Relaxed point defects in AgCuHgSnSe4 (I-4)

Each is one defect in a periodic cell, named by the atoms that it adds and removes. Nearby atoms may have rearranged, and its site needn't be the most stable one. Unless it was free, the lattice is the bulk crystal's, which may come from another functional.

Hg in place of one Se atom (Ag6Cu6Hg7Se23Sn6, charge -2), loosely relaxed in r2SCAN+rVV10:
48
Lattice="2.9085 -8.7254 -6.1261 2.9085 8.7254 -6.1261 8.7254 -2.9085 6.1261" pbc="T T T"
Cu 5.931 -2.905 -9.157
Sn 8.406 0.194 -9.199
Cu 5.529 3.299 -8.951
Se 4.299 -4.205 -7.959
Se 4.601 1.455 -7.843
Se 7.368 -1.729 -7.625
Hg 5.953 -5.393 -6.355
Ag 3.049 2.849 -6.239
Ag 3.003 -2.92 -6.1
Hg 5.878 -0.274 -6.082
Hg 11.627 -0.181 -6.055
Ag 8.785 2.892 -6.078
Ag 8.762 -3.223 -5.935
Hg 3.756 -6.684 -4.963
Se 9.942 -7.046 -4.533
Se 13.294 -4.369 -4.455
Se 3.991 -1.131 -4.497
Se 7.37 1.37 -4.477
Se 4.318 4.374 -4.495
Se 7.513 -4.856 -4.354
Se 10.047 -1.493 -4.387
Sn 5.783 -2.923 -3.446
Sn 5.835 2.859 -3.064
Sn 11.673 -2.939 -3.022
Cu 8.683 -0.02 -2.981
Cu 2.828 0.033 -2.781
Cu 8.784 -6.039 -2.742
Se 10.126 -10.13 -1.813
Se 4.412 -4.471 -1.678
Se 7.233 -1.428 -1.688
Se 7.367 4.458 -1.721
Se 10.157 -4.479 -1.63
Se 4.337 1.377 -1.573
Se 10.158 1.362 -1.624
Se 7.309 -7.341 -1.486
Se 1.554 -1.466 -1.479
Ag 11.342 5.7 -0.284
Hg 8.785 -2.759 -0.064
Ag 5.865 -0.063 0.036
Hg 8.727 2.937 0.025
Hg 3.243 -2.994 0.145
Se 10.146 -7.192 1.637
Se 7.206 -4.227 1.626
Se 10.567 -1.697 1.553
Se 4.405 -1.356 1.767
Sn 8.781 -0.019 2.644
Cu 5.806 -2.848 3.005
Sn 8.673 -5.702 3.122

Hg in place of one Se atom (Ag6Cu6Hg7Se23Sn6, charge -4), relaxed in r2SCAN+rVV10:
48
Lattice="2.9085 -8.7254 -6.1261 2.9085 8.7254 -6.1261 8.7254 -2.9085 6.1261" pbc="T T T"
Sn 8.399 0.185 -9.235
Cu 5.876 -3.014 -8.903
Cu 5.506 3.244 -8.939
Se 4.509 1.385 -7.936
Se 4.21 -4.271 -7.821
Se 7.364 -1.71 -7.63
Hg 5.992 -5.536 -6.38
Ag 3.153 2.858 -6.272
Hg 5.885 -0.117 -6.169
Hg 11.423 -0.161 -6.088
Ag 8.71 2.869 -6.06
Ag 8.82 -3.125 -5.957
Ag 2.898 -2.882 -6.014
Hg 3.747 -6.732 -4.934
Se 9.93 -6.91 -4.57
Se 13.608 -4.611 -4.51
Se 4.143 -1.204 -4.491
Se 7.54 1.165 -4.464
Se 4.118 4.585 -4.531
Se 7.519 -4.775 -4.4
Se 9.743 -1.22 -4.4
Sn 11.658 -2.938 -3.513
Sn 5.853 2.902 -3.411
Sn 5.798 -2.963 -3.324
Sn 11.53 2.989 -3.03
Cu 2.937 0.096 -2.926
Cu 8.826 -5.891 -2.732
Cu 8.592 -0.028 -2.691
Se 10.04 -10.121 -1.761
Se 7.305 4.428 -1.753
Se 10.287 -4.398 -1.693
Se 1.54 -1.349 -1.67
Se 4.419 1.437 -1.694
Se 7.29 -7.231 -1.59
Se 4.316 -4.432 -1.607
Se 10.142 1.371 -1.558
Se 7.171 -1.497 -1.518
Ag 11.309 5.682 -0.3
Hg 8.914 -2.882 -0.06
Hg 8.793 3.119 0.023
Hg 2.996 -2.837 0.101
Ag 5.821 0.079 0.06
Se 10.552 -1.59 1.542
Se 10.091 -7.254 1.647
Se 7.174 -4.218 1.612
Se 4.396 -1.348 1.727
Sn 8.685 0.02 2.662
Cu 5.756 -2.861 3.016

Hg in place of one Se atom (Ag6Cu6Hg7Se23Sn6, charge +1, atomic moments summing to 0.7 μB), relaxed in r2SCAN+rVV10:
48
Lattice="2.9085 -8.7254 -6.1261 2.9085 8.7254 -6.1261 8.7254 -2.9085 6.1261" pbc="T T T"
Cu 5.924 -2.877 -9.188
Sn 8.6 0.068 -9.204
Cu 5.498 3.21 -8.943
Se 4.302 -4.11 -7.888
Se 7.369 -1.71 -7.696
Se 4.516 1.455 -7.749
Hg 5.873 -5.549 -6.404
Ag 2.964 2.902 -6.229
Hg 5.982 -0.174 -6.113
Hg 11.537 -0.049 -6.061
Ag 8.727 -3.197 -5.954
Hg 3.9 -6.896 -4.705
Se 13.283 -4.346 -4.459
Se 10.035 -1.477 -4.46
Se 4.247 -1.376 -4.492
Se 7.384 1.429 -4.513
Se 4.258 4.384 -4.512
Se 7.22 -4.584 -4.366
Sn 5.747 -2.894 -3.056
Sn 11.655 -2.897 -3.05
Cu 8.719 0.031 -3.092
Cu 2.914 0.076 -3.097
Sn 5.842 2.921 -3.097
Cu 8.809 -5.881 -3.04
Se 10.044 -10.176 -1.755
Se 7.385 -7.23 -1.665
Se 10.101 -4.414 -1.676
Se 1.55 -1.318 -1.668
Se 7.304 -1.348 -1.702
Se 4.315 1.388 -1.662
Se 10.143 1.367 -1.684
Se 7.338 4.468 -1.662
Se 4.275 -4.432 -1.591
Ag 11.384 5.706 -0.26
Ag 5.864 -5.875 -0.096
Ag 11.575 -5.742 0.014
Hg 8.693 -2.855 0.001
Ag 5.822 -0.001 -0.04
Hg 8.823 2.961 -0.01
Hg 2.915 -2.805 0.107
Se 10.192 -7.25 1.619
Se 7.124 -4.299 1.599
Se 10.293 -1.457 1.594
Se 7.2 1.543 1.553
Se 4.467 -1.415 1.664
Cu 5.773 -2.907 2.997
Sn 8.717 0.036 2.98
Sn 8.686 -5.731 3.07

Hg in place of one Ag atom (Ag5Cu6Hg7Se24Sn6, charge +1), relaxed in r2SCAN+rVV10:
48
Lattice="2.9085 -8.7254 -6.1261 2.9085 8.7254 -6.1261 8.7254 -2.9085 6.1261" pbc="T T T"
Cu 5.833 -2.895 -9.201
Sn 8.725 -0.027 -9.162
Se 4.405 -4.23 -7.787
Se 7.201 -1.549 -7.767
Se 4.429 1.555 -7.781
Hg 5.884 -5.75 -6.199
Ag 8.693 -2.927 -6.122
Hg 5.804 0.012 -6.098
Hg 11.581 0.059 -6.075
Ag 2.911 2.887 -6.13
Ag 8.711 2.898 -6.14
Hg 5.876 5.756 -6.063
Se 4.317 -7.178 -4.484
Se 7.356 -4.417 -4.458
Se 13.13 -4.448 -4.482
Se 4.253 -1.419 -4.483
Se 10.066 -1.427 -4.494
Se 7.374 1.406 -4.471
Se 4.251 4.392 -4.481
Cu 2.901 -5.81 -3.07
Cu 8.737 -5.816 -3.069
Sn 5.81 -2.897 -3.061
Cu 2.912 -0.001 -3.063
Cu 8.727 -0.013 -3.07
Sn 5.82 2.907 -3.069
Sn 11.594 2.906 -3.068
Cu 8.731 5.795 -3.072
Sn 11.621 -2.877 -3.044
Se 10.092 -10.232 -1.665
Se 7.32 -7.166 -1.668
Se 4.309 -4.464 -1.664
Se 10.128 -4.456 -1.664
Se 7.316 -1.353 -1.654
Se 4.32 1.349 -1.661
Se 10.134 1.328 -1.656
Se 7.306 4.475 -1.652
Se 1.541 -1.398 -1.647
Hg 8.671 2.859 -0.064
Hg 11.628 -11.626 0.003
Ag 11.614 -5.809 -0.005
Hg 8.718 -2.901 -0.015
Ag 5.818 0.004 -0.008
Se 7.166 -4.32 1.626
Se 10.277 -1.518 1.647
Se 10.272 -7.297 1.661
Se 4.477 -1.49 1.662
Se 7.176 1.487 1.651
Sn 8.764 0.014 3.044

Hg in place of one Sn atom (Ag6Cu6Hg7Se24Sn5, charge -2), loosely relaxed in r2SCAN+rVV10:
48
Lattice="2.9085 -8.7254 -6.1261 2.9085 8.7254 -6.1261 8.7254 -2.9085 6.1261" pbc="T T T"
Cu 5.816 -2.925 -9.193
Sn 8.731 -0.027 -9.177
Cu 5.805 2.911 -9.166
Se 7.199 -1.555 -7.786
Se 4.448 -4.258 -7.724
Se 4.42 1.526 -7.749
Hg 5.899 -5.975 -6.19
Ag 8.685 -2.903 -6.102
Hg 11.63 -0.022 -6.132
Hg 5.96 0.084 -6.055
Hg 5.663 5.774 -6.037
Se 7.317 -4.422 -4.482
Se 13.198 -4.413 -4.461
Se 4.281 -1.404 -4.516
Se 10.106 -1.431 -4.465
Se 7.475 1.396 -4.481
Se 4.147 4.395 -4.508
Se 4.271 -7.227 -4.444
Cu 8.755 -5.804 -3.105
Sn 5.778 -2.916 -3.066
Sn 11.67 -2.909 -3.064
Cu 2.913 -0.019 -3.073
Cu 8.739 -0.028 -3.082
Hg 5.829 2.944 -3.037
Sn 11.584 2.887 -3.035
Se 10.175 -10.25 -1.672
Se 7.361 -7.178 -1.687
Se 10.135 -4.449 -1.665
Se 1.491 -1.376 -1.689
Se 7.319 -1.375 -1.673
Se 4.276 -4.428 -1.626
Se 4.312 1.236 -1.644
Se 10.069 1.355 -1.64
Se 7.349 4.598 -1.619
Hg 8.661 3.054 -0.059
Ag 5.815 -5.839 -0.049
Ag 11.614 -5.823 0.007
Hg 8.71 -2.894 0.007
Ag 0.023 -0.005 0.002
Ag 5.825 -0.025 0.022
Ag 11.595 -0.014 -0.037
Se 7.167 -4.331 1.631
Se 4.442 -1.525 1.649
Se 7.22 1.502 1.617
Se 10.248 -7.32 1.665
Se 10.271 -1.511 1.661
Cu 5.856 -2.892 3.059
Sn 8.772 0.051 3.072

Hg in place of one Sn atom (Ag6Cu6Hg7Se24Sn5, charge -1, atomic moments summing to 0.8 μB), relaxed in r2SCAN+rVV10:
48
Lattice="2.9085 -8.7254 -6.1261 2.9085 8.7254 -6.1261 8.7254 -2.9085 6.1261" pbc="T T T"
Cu 5.816 -2.923 -9.197
Sn 8.73 -0.022 -9.186
Cu 5.805 2.918 -9.164
Se 7.198 -1.565 -7.781
Se 4.455 -4.27 -7.726
Se 4.436 1.524 -7.741
Hg 5.902 -5.971 -6.163
Ag 8.697 -2.909 -6.125
Hg 5.659 5.786 -6.051
Hg 5.957 0.069 -6.038
Se 7.327 -4.415 -4.483
Se 13.2 -4.41 -4.461
Se 4.277 -1.411 -4.519
Se 10.103 -1.436 -4.476
Se 7.477 1.405 -4.479
Se 4.145 4.393 -4.51
Se 4.26 -7.229 -4.441
Cu 8.752 -5.801 -3.101
Sn 5.779 -2.916 -3.067
Cu 2.916 -0.019 -3.076
Cu 8.745 -0.031 -3.087
Sn 11.662 -2.916 -3.037
Hg 5.821 2.944 -3.007
Sn 11.588 2.895 -3.049
Se 10.176 -10.248 -1.672
Se 7.354 -7.181 -1.687
Se 10.125 -4.458 -1.654
Se 1.486 -1.374 -1.692
Se 7.321 -1.374 -1.668
Se 4.276 -4.426 -1.622
Se 4.298 1.242 -1.643
Se 10.06 1.359 -1.639
Se 7.369 4.598 -1.623
Ag 5.811 -5.845 -0.064
Ag 11.608 0.001 -0.061
Hg 8.733 -8.735 -0.014
Ag 11.62 -5.83 0.002
Hg 8.719 -2.894 0.027
Ag 0.024 -0.001 -0.005
Ag 5.823 -0.02 0.013
Hg 8.646 3.036 -0.033
Se 7.151 -4.332 1.628
Se 4.433 -1.525 1.643
Se 10.288 -1.501 1.649
Se 7.21 1.495 1.623
Se 10.248 -7.324 1.666
Cu 5.855 -2.879 3.05
Sn 8.776 0.042 3.067

Sn in place of one Se atom (Ag6Cu6Hg6Se23Sn7, charge -1, atomic moments summing to 0.6 μB), loosely relaxed in r2SCAN+rVV10:
48
Lattice="2.9085 -8.7254 -6.1261 2.9085 8.7254 -6.1261 8.7254 -2.9085 6.1261" pbc="T T T"
Cu 5.935 -2.863 -9.169
Cu 5.527 3.072 -8.975
Se 4.542 -4.276 -7.835
Se 7.37 -1.616 -7.727
Se 4.351 1.528 -7.599
Ag 3.008 -2.956 -6.229
Ag 8.802 -3.01 -6.054
Hg 5.929 -0.135 -6.138
Hg 5.611 -6.146 -5.98
Ag 2.875 3.02 -6.03
Sn 3.674 -7.233 -4.551
Se 7.332 -4.464 -4.503
Se 4.277 -1.434 -4.494
Se 10.129 -1.408 -4.469
Se 7.414 1.405 -4.516
Se 4.372 4.466 -4.503
Se 13.154 -4.48 -4.43
Sn 5.71 -8.585 -3.136
Cu 8.728 -5.786 -3.067
Sn 5.855 -2.932 -3.103
Cu 2.974 0.046 -3.089
Cu 8.75 0.011 -3.078
Sn 5.879 2.918 -3.095
Sn 11.659 -2.892 -3.027
Se 10.109 -10.213 -1.704
Se 7.381 -7.193 -1.655
Se 4.323 -4.476 -1.674
Se 10.154 -4.456 -1.652
Se 1.584 -1.358 -1.681
Se 7.321 -1.336 -1.675
Se 4.347 1.439 -1.703
Se 10.18 1.373 -1.694
Se 7.386 4.446 -1.653
Ag 11.397 5.533 -0.23
Ag 5.77 0.025 -0.058
Hg 8.755 -8.674 0.029
Ag 5.874 -5.844 -0.043
Hg 8.739 -2.878 -0.032
Hg 3.081 -2.826 0.031
Hg 8.706 2.813 -0.001
Se 7.142 -4.256 1.6
Se 10.262 -7.2 1.654
Se 10.267 -1.493 1.651
Se 4.494 -1.41 1.715
Se 7.153 1.48 1.653
Sn 8.704 -5.712 3.031
Cu 5.809 -2.889 3.056
Sn 8.778 0.061 3.079

Sn in place of one Ag atom (Ag5Cu6Hg6Se24Sn7, charge +3), loosely relaxed in r2SCAN+rVV10:
48
Lattice="2.9085 -8.7254 -6.1261 2.9085 8.7254 -6.1261 8.7254 -2.9085 6.1261" pbc="T T T"
Cu 5.833 -2.83 -9.261
Sn 8.732 -0.086 -9.116
Se 4.371 -4.123 -7.842
Se 4.47 1.543 -7.804
Se 7.157 -1.544 -7.744
Hg 5.992 -5.559 -6.391
Sn 2.915 -8.711 -6.118
Ag 8.597 -2.999 -6.126
Ag 2.97 2.842 -6.11
Hg 5.763 0.011 -6.028
Hg 11.421 0.177 -5.935
Hg 6.063 5.637 -5.926
Se 4.363 -7.192 -4.597
Se 13.128 -4.425 -4.599
Se 9.99 -1.481 -4.517
Se 7.39 1.412 -4.488
Se 4.255 4.394 -4.481
Se 7.306 -4.463 -4.421
Se 4.197 -1.415 -4.434
Cu 2.907 -5.876 -3.163
Cu 8.758 -5.803 -3.067
Cu 8.694 -0.037 -3.087
Sn 5.828 2.894 -3.086
Sn 11.553 2.896 -3.062
Sn 5.792 -2.884 -3.047
Sn 11.601 -2.826 -3.035
Cu 2.884 0.016 -3.002
Cu 8.785 5.789 -2.996
Se 7.328 -7.158 -1.697
Se 4.267 -4.492 -1.714
Se 10.134 -4.44 -1.685
Se 10.176 1.234 -1.674
Se 10.134 -10.215 -1.565
Se 7.299 -1.349 -1.636
Se 4.345 1.345 -1.644
Se 7.283 4.476 -1.639
Se 1.533 -1.39 -1.531
Hg 8.596 2.713 -0.22
Ag 5.795 -5.812 -0.05
Ag 11.585 -5.769 -0.001
Hg 8.698 -2.907 -0.022
Ag 5.856 0.043 0.023
Se 7.148 -4.317 1.637
Se 10.295 -1.551 1.637
Se 10.276 -7.264 1.668
Se 4.564 -1.472 1.719
Se 7.213 1.508 1.68
Sn 8.831 0.023 3.005

Sn in place of one Ag atom (Ag5Cu6Hg6Se24Sn7, charge +1), loosely relaxed in r2SCAN+rVV10:
48
Lattice="2.9085 -8.7254 -6.1261 2.9085 8.7254 -6.1261 8.7254 -2.9085 6.1261" pbc="T T T"
Sn 8.747 -0.07 -9.19
Cu 5.821 2.844 -9.246
Cu 5.844 -2.914 -9.137
Se 7.241 -1.558 -7.752
Se 4.433 1.57 -7.756
Se 4.405 -4.222 -7.719
Hg 5.857 -5.803 -6.203
Ag 8.65 -3.001 -6.088
Hg 5.845 0.02 -6.12
Hg 5.875 5.716 -6.121
Hg 11.455 0.005 -6.026
Se 4.282 -7.299 -4.542
Se 4.304 -1.415 -4.543
Se 7.371 1.448 -4.471
Se 4.24 4.438 -4.483
Se 7.317 -4.475 -4.437
Se 9.989 -1.467 -4.429
Se 12.958 -4.486 -4.204
Cu 3.059 0.16 -3.19
Cu 8.745 -5.827 -3.051
Sn 5.807 -2.898 -3.068
Sn 5.858 2.986 -3.079
Cu 8.742 0.07 -3.048
Sn 11.501 -2.871 -2.87
Se 1.801 -1.443 -1.893
Se 10.141 -10.111 -1.678
Se 7.324 -7.206 -1.69
Se 4.328 -4.516 -1.707
Se 7.307 -1.323 -1.683
Se 4.393 1.4 -1.67
Se 7.343 4.56 -1.66
Se 10.159 1.41 -1.639
Se 9.992 -4.466 -1.534
Sn 11.562 5.528 -0.097
Ag 5.827 -5.85 -0.039
Ag 11.571 -5.804 0.027
Ag 5.837 -0.008 0.004
Ag 11.638 0.008 -0.016
Hg 8.681 2.955 -0.049
Hg 8.589 -2.848 0.057
Se 10.262 -7.391 1.615
Se 4.486 -1.525 1.619
Se 10.26 -1.466 1.621
Se 7.165 1.537 1.613
Se 7.145 -4.353 1.669
Sn 8.77 -5.831 3.012
Sn 8.783 0.11 3.008
Cu 5.9 -2.847 3.071

Sn in place of one Ag atom (Ag5Cu6Hg6Se24Sn7, charge +2, atomic moments summing to 0.7 μB), relaxed in r2SCAN+rVV10:
48
Lattice="2.9085 -8.7254 -6.1261 2.9085 8.7254 -6.1261 8.7254 -2.9085 6.1261" pbc="T T T"
Cu 5.83 -2.873 -9.202
Cu 5.806 2.856 -9.246
Sn 8.748 -0.072 -9.134
Se 4.382 -4.179 -7.783
Se 4.447 1.55 -7.772
Se 7.197 -1.556 -7.745
Hg 5.937 -5.678 -6.3
Ag 8.644 -2.997 -6.11
Hg 5.816 0.02 -6.068
Ag 2.945 2.885 -6.12
Hg 11.445 0.087 -5.989
Hg 5.95 5.68 -6.033
Se 4.372 -7.189 -4.512
Se 10.006 -1.479 -4.473
Se 4.253 -1.419 -4.484
Se 7.393 1.425 -4.471
Se 4.251 4.41 -4.472
Se 7.326 -4.457 -4.433
Se 13.045 -4.472 -4.425
Cu 8.755 -5.807 -3.062
Sn 5.808 -2.891 -3.052
Cu 2.936 0.038 -3.09
Cu 8.731 0.006 -3.062
Sn 5.845 2.931 -3.078
Sn 11.6 2.889 -3.1
Sn 11.571 -2.86 -2.967
Se 10.098 -10.151 -1.66
Se 7.336 -7.172 -1.685
Se 4.295 -4.492 -1.705
Se 1.624 -1.433 -1.695
Se 7.307 -1.335 -1.654
Se 10.171 1.314 -1.656
Se 4.355 1.354 -1.672
Se 7.317 4.512 -1.656
Se 10.083 -4.455 -1.618
Ag 5.801 -5.832 -0.05
Hg 8.631 2.817 -0.142
Ag 11.582 -5.79 0.021
Hg 8.66 -2.881 0.013
Ag 5.836 0.019 0.009
Sn 11.621 5.765 -0.013
Se 10.268 -7.329 1.643
Se 7.144 -4.334 1.635
Se 10.279 -1.51 1.627
Se 7.184 1.517 1.645
Se 4.499 -1.489 1.655
Sn 8.8 0.056 3.003
Cu 5.865 -2.893 3.07

Sn in place of one Cu atom (Ag6Cu5Hg6Se24Sn7, charge +3), loosely relaxed in r2SCAN+rVV10:
48
Lattice="2.9085 -8.7254 -6.1261 2.9085 8.7254 -6.1261 8.7254 -2.9085 6.1261" pbc="T T T"
Cu 5.747 -2.935 -9.21
Sn 5.81 2.927 -9.172
Sn 8.78 -0.03 -9.086
Se 4.321 -4.202 -7.766
Se 7.2 -1.613 -7.818
Se 4.415 1.355 -7.682
Hg 5.987 -5.582 -6.343
Hg 11.482 -0.326 -6.305
Ag 8.678 -2.952 -6.105
Hg 6.117 -0.178 -5.936
Hg 5.482 6.043 -5.842
Se 4.383 -7.24 -4.587
Se 13.196 -4.422 -4.531
Se 4.267 -1.406 -4.495
Se 7.428 1.489 -4.456
Se 7.391 -4.486 -4.422
Se 10.02 -1.414 -4.447
Se 4.165 4.315 -4.445
Sn 11.575 -3.003 -3.165
Sn 5.886 -2.865 -3.131
Cu 2.98 0.081 -3.111
Cu 8.805 -5.873 -3.029
Cu 8.708 0.049 -3.03
Sn 5.826 2.925 -3.032
Sn 11.542 2.996 -2.969
Se 1.584 -1.319 -1.716
Se 7.324 -1.344 -1.651
Se 7.317 4.498 -1.657
Se 7.361 -7.159 -1.607
Se 10.131 -4.459 -1.631
Se 4.353 1.34 -1.633
Se 10.115 1.361 -1.618
Se 4.298 -4.267 -1.521
Ag 5.823 -5.791 -0.056
Ag 11.626 -0.031 -0.08
Hg 8.755 -2.858 -0.002
Ag 0.024 -0.052 -0.047
Ag 5.835 -0.024 0.012
Hg 8.657 2.927 -0.012
Ag 11.584 -5.802 0.067
Se 10.079 -7.323 1.56
Se 7.186 -4.305 1.597
Se 10.303 -1.489 1.633
Se 7.18 1.475 1.629
Se 4.465 -1.483 1.666
Cu 5.829 -2.936 3.016
Sn 8.748 0.01 3.025
Se 7.288 -1.616 4.402

Sn in place of one Cu atom (Ag6Cu5Hg6Se24Sn7, charge +1), relaxed in r2SCAN+rVV10:
48
Lattice="2.9085 -8.7254 -6.1261 2.9085 8.7254 -6.1261 8.7254 -2.9085 6.1261" pbc="T T T"
Sn 5.714 2.782 -9.393
Cu 5.779 -2.933 -9.208
Sn 8.868 -0.154 -9.188
Se 4.368 -4.241 -7.784
Se 7.228 -1.603 -7.823
Se 4.198 1.289 -7.485
Hg 5.985 -5.639 -6.286
Hg 11.544 -0.055 -6.183
Ag 8.717 -2.891 -6.1
Ag 14.521 -2.909 -6.103
Ag 2.975 -2.818 -6.141
Hg 5.676 5.934 -6.071
Hg 6.032 -0.107 -6.035
Se 4.687 -7.47 -4.733
Se 13.177 -4.401 -4.466
Se 4.307 -1.402 -4.453
Se 7.439 1.43 -4.464
Se 7.389 -4.409 -4.444
Se 10.088 -1.407 -4.449
Se 4.276 4.403 -4.449
Cu 8.729 -5.863 -3.09
Sn 11.547 -3.003 -3.054
Sn 5.871 -2.87 -3.056
Cu 2.938 0.041 -3.092
Sn 5.857 2.904 -3.063
Cu 8.742 0.001 -3.043
Sn 11.479 3.08 -3.027
Cu 8.69 5.786 -2.974
Se 7.303 -7.19 -1.693
Se 1.501 -1.3 -1.688
Se 4.363 1.349 -1.68
Se 10.113 1.39 -1.658
Se 10.114 -10.307 -1.612
Se 10.056 -4.513 -1.646
Se 4.363 -4.341 -1.558
Se 7.36 -1.343 -1.636
Se 7.308 4.441 -1.591
Ag 5.854 -5.85 -0.021
Hg 8.743 -2.902 0.03
Ag 5.803 -0.026 -0.015
Ag 11.569 0.122 0.044
Hg 8.7 2.885 0.053
Se 9.962 -6.98 1.448
Se 7.067 -4.216 1.621
Se 4.554 -1.611 1.62
Se 7.163 1.445 1.65
Se 10.273 -1.484 1.661
Sn 8.704 -0.035 3.088

Sn in place of one Cu atom (Ag6Cu5Hg6Se24Sn7, charge +2, atomic moments summing to 0.7 μB), relaxed in r2SCAN+rVV10:
48
Lattice="2.9085 -8.7254 -6.1261 2.9085 8.7254 -6.1261 8.7254 -2.9085 6.1261" pbc="T T T"
Cu 5.767 -2.94 -9.21
Sn 8.822 -0.099 -9.133
Se 4.35 -4.232 -7.778
Se 7.208 -1.61 -7.819
Se 4.304 1.314 -7.607
Hg 5.969 -5.637 -6.299
Hg 11.527 -0.175 -6.233
Ag 2.914 -2.855 -6.121
Ag 8.707 -2.92 -6.119
Hg 6.059 -0.133 -5.994
Hg 5.579 5.994 -5.959
Se 4.516 -7.36 -4.643
Se 13.184 -4.42 -4.5
Se 4.283 -1.407 -4.48
Se 10.05 -1.412 -4.457
Se 7.42 1.458 -4.457
Se 7.386 -4.437 -4.448
Se 4.222 4.357 -4.449
Cu 8.746 -5.862 -3.067
Sn 2.896 -5.832 -3.093
Sn 11.554 -3.01 -3.121
Sn 5.898 -2.842 -3.099
Cu 2.944 0.046 -3.104
Cu 8.718 5.791 -3.054
Cu 8.726 0.029 -3.046
Sn 5.837 2.914 -3.04
Sn 11.514 3.026 -3.002
Se 10.149 -10.321 -1.672
Se 7.328 -7.178 -1.653
Se 1.53 -1.309 -1.702
Se 4.347 1.335 -1.661
Se 10.08 -4.486 -1.645
Se 7.357 -1.33 -1.641
Se 10.116 1.368 -1.641
Se 7.325 4.466 -1.63
Se 4.384 -4.245 -1.491
Ag 5.839 -5.843 -0.032
Hg 8.746 -2.88 0.022
Ag 5.82 -0.02 -0.005
Ag 11.608 0.033 -0.022
Hg 8.68 2.896 0.02
Ag 11.622 5.794 -0.013
Se 10.035 -7.166 1.509
Se 7.13 -4.272 1.609
Se 4.509 -1.542 1.641
Se 10.287 -1.486 1.646
Se 7.164 1.463 1.644
Sn 8.721 -0.013 3.057

Sn in place of one Hg atom (Ag6Cu6Hg5Se24Sn7, charge +2), loosely relaxed in r2SCAN+rVV10:
48
Lattice="2.9085 -8.7254 -6.1261 2.9085 8.7254 -6.1261 8.7254 -2.9085 6.1261" pbc="T T T"
Cu 5.806 -2.863 -9.151
Cu 5.848 2.886 -9.162
Se 4.402 -4.263 -7.77
Se 7.209 -1.516 -7.696
Se 4.448 1.517 -7.713
Hg 5.775 -5.822 -6.134
Ag 8.769 -2.943 -6.096
Sn 5.813 -0.002 -6.109
Ag 8.701 2.905 -6.145
Se 4.246 -7.258 -4.478
Se 7.37 -4.447 -4.493
Se 13.189 -4.414 -4.485
Se 4.291 -1.398 -4.545
Se 10.137 -1.406 -4.488
Se 7.32 1.386 -4.511
Se 4.242 4.469 -4.466
Sn 5.871 -8.652 -3.074
Cu 8.734 -5.834 -3.065
Sn 11.594 -2.985 -3.083
Cu 2.916 0.038 -3.11
Cu 8.735 -0.027 -3.097
Sn 5.887 -2.949 -3.034
Sn 5.732 2.961 -3.009
Se 10.151 -10.303 -1.664
Se 4.308 -4.424 -1.653
Se 1.538 -1.344 -1.702
Se 7.319 -1.334 -1.653
Se 10.115 1.349 -1.686
Se 7.335 4.449 -1.666
Se 7.35 -7.159 -1.61
Se 10.093 -4.471 -1.632
Se 4.303 1.331 -1.643
Hg 8.812 -8.729 -0.02
Ag 11.589 -5.853 -0.002
Hg 2.9 -2.857 -0.002
Hg 8.698 -2.898 0.03
Ag 0.015 -0.036 -0.027
Ag 5.794 -0.027 0.021
Ag 11.622 0.047 -0.002
Hg 8.712 2.868 0.007
Se 7.154 -4.348 1.635
Se 10.266 -1.477 1.621
Se 7.161 1.484 1.643
Se 10.295 -7.346 1.696
Se 4.443 -1.513 1.689
Sn 8.727 -5.813 3.06
Cu 5.837 -2.915 3.059
Sn 8.722 0.003 3.061
